Relaxed structures: Pbca HfO2(010) on P21/c TaON(100)

1 cell of HfO2(010) on 1 of TaON(100), with [100] along [010]; the film is strained by −0.1% and −0.8% in the plane and +0.4% along its normal. The learned potential PET-MAD placed the film on the substrate, for up to three pairs of terminations. DFT then relaxed up to 6 Å on each side of the interface, with the rest of the substrate held and the rest of the film rigid, and the same atoms of each slab alone.

The interface (16 Hf, 16 N, 48 O and 16 Ta atoms), relaxed in r2SCAN+rVV10:
96
Lattice="5.0313 0 0 0 5.1739 0 0 0 53.76" pbc="T T F"
O 1.169 0.209 7.452
O 1.349 2.797 7.451
Ta 2.158 1.401 8.593
Ta 0.357 3.987 8.596
N 3.767 0.172 9.184
N 3.779 2.757 9.187
N 1.295 0.059 9.938
N 1.22 2.645 9.939
Ta 4.754 1.399 10.553
Ta 2.793 3.986 10.551
O 3.395 2.288 11.679
O 4.152 4.875 11.678
O 0.858 1.373 12.332
O 1.659 3.96 12.33
Ta 2.291 2.242 13.435
Ta 0.225 4.829 13.435
N 3.742 0.995 14.167
N 3.805 3.582 14.167
N 1.29 0.886 14.726
N 1.226 3.473 14.726
Ta 4.807 2.226 15.457
Ta 2.74 4.813 15.457
O 4.168 0.496 16.581
O 3.379 3.083 16.581
O 0.864 2.208 17.199
O 1.652 4.795 17.199
Ta 0.225 0.478 18.323
Ta 2.291 3.065 18.323
N 3.742 1.818 19.055
N 3.805 4.405 19.055
N 1.29 1.709 19.614
N 1.226 4.296 19.614
Ta 2.74 0.463 20.345
Ta 4.807 3.049 20.345
O 4.155 1.344 21.482
O 3.384 3.885 21.472
O 1.657 0.454 22.054
O 0.859 3.032 22.105
Ta 0.22 1.324 23.205
Ta 2.344 3.841 23.216
N 3.789 0.049 23.872
N 3.783 2.637 24.164
N 1.253 5.113 24.353
N 1.299 2.527 24.532
Ta 2.694 1.172 25.234
Ta 4.877 4.007 25.255
O 4.827 0.714 26.209
O 2.852 4.486 26.242
O 2.701 1.934 27.05
O 0.239 3.327 27.05
Hf 4.648 1.514 27.998
Hf 2.165 3.772 27.966
O 0.938 0.118 28.878
O 3.445 5.171 28.933
O 3.427 2.7 29.349
O 0.918 2.598 29.378
Hf 2.2 1.182 30.298
Hf 4.725 4.115 30.296
O 4.093 0.724 31.237
O 1.566 4.591 31.236
O 4.077 3.308 32.048
O 1.569 2 32.058
Hf 4.712 1.545 32.995
Hf 2.196 3.764 32.995
O 0.9 0.009 33.916
O 3.416 0.126 33.917
O 3.438 2.599 34.382
O 0.921 2.71 34.382
Hf 2.141 1.179 35.304
Hf 4.657 4.131 35.304
O 0.253 0.724 36.24
O 2.77 4.588 36.243
O 2.77 2.001 37.061
O 0.254 3.31 37.062
Hf 4.658 1.545 37.998
Hf 2.142 3.765 38
O 3.439 0.011 38.921
O 0.922 0.125 38.921
O 0.9 2.597 39.387
O 3.416 2.712 39.386
Hf 2.197 1.179 40.308
Hf 4.712 4.131 40.308
O 4.076 0.726 41.254
O 1.56 4.584 41.253
O 1.541 2.01 42.069
O 4.056 3.3 42.067
Hf 4.697 1.589 43.016
Hf 2.18 3.72 43.015
O 0.949 0.059 43.861
O 3.466 0.077 43.862
O 3.395 2.552 44.466
O 0.878 2.757 44.465
Hf 2.08 1.031 45.285
Hf 4.596 4.279 45.285
O 0.443 0.572 46.29
O 2.96 4.741 46.293

The strained slab of Pbca HfO2(010) alone (16 Hf and 32 O atoms), relaxed in r2SCAN+rVV10:
48
Lattice="5.0313 0 0 0 5.1739 0 0 0 33.6" pbc="T T F"
O 2.938 2.125 7.19
O 0.422 3.18 7.19
Hf 4.601 1.69 8.167
Hf 2.086 3.615 8.167
O 0.878 0.17 9.002
O 3.395 5.134 9.002
O 0.949 2.641 9.598
O 3.464 2.663 9.598
Hf 2.179 1.135 10.44
Hf 4.695 4.169 10.44
O 4.06 0.713 11.387
O 1.544 4.592 11.387
O 1.566 1.991 12.207
O 4.082 3.313 12.207
Hf 4.709 1.542 13.143
Hf 2.192 3.761 13.144
O 0.896 0.007 14.065
O 3.412 0.123 14.066
O 3.434 2.596 14.531
O 0.918 2.707 14.531
Hf 2.138 1.176 15.452
Hf 4.654 4.128 15.452
O 0.25 0.721 16.389
O 2.767 4.585 16.391
O 2.767 1.998 17.209
O 0.251 3.308 17.211
Hf 4.654 1.542 18.147
Hf 2.138 3.762 18.149
O 3.436 0.008 19.07
O 0.918 0.122 19.069
O 0.897 2.594 19.535
O 3.413 2.71 19.534
Hf 2.194 1.176 20.457
Hf 4.709 4.128 20.457
O 4.073 0.724 21.403
O 1.557 4.581 21.402
O 1.537 2.007 22.217
O 4.052 3.297 22.216
Hf 4.694 1.586 23.164
Hf 2.177 3.718 23.163
O 0.946 0.056 24.01
O 3.462 0.074 24.011
O 3.391 2.549 24.614
O 0.875 2.755 24.613
Hf 2.077 1.028 25.434
Hf 4.593 4.276 25.433
O 0.44 0.569 26.439
O 2.957 4.738 26.442
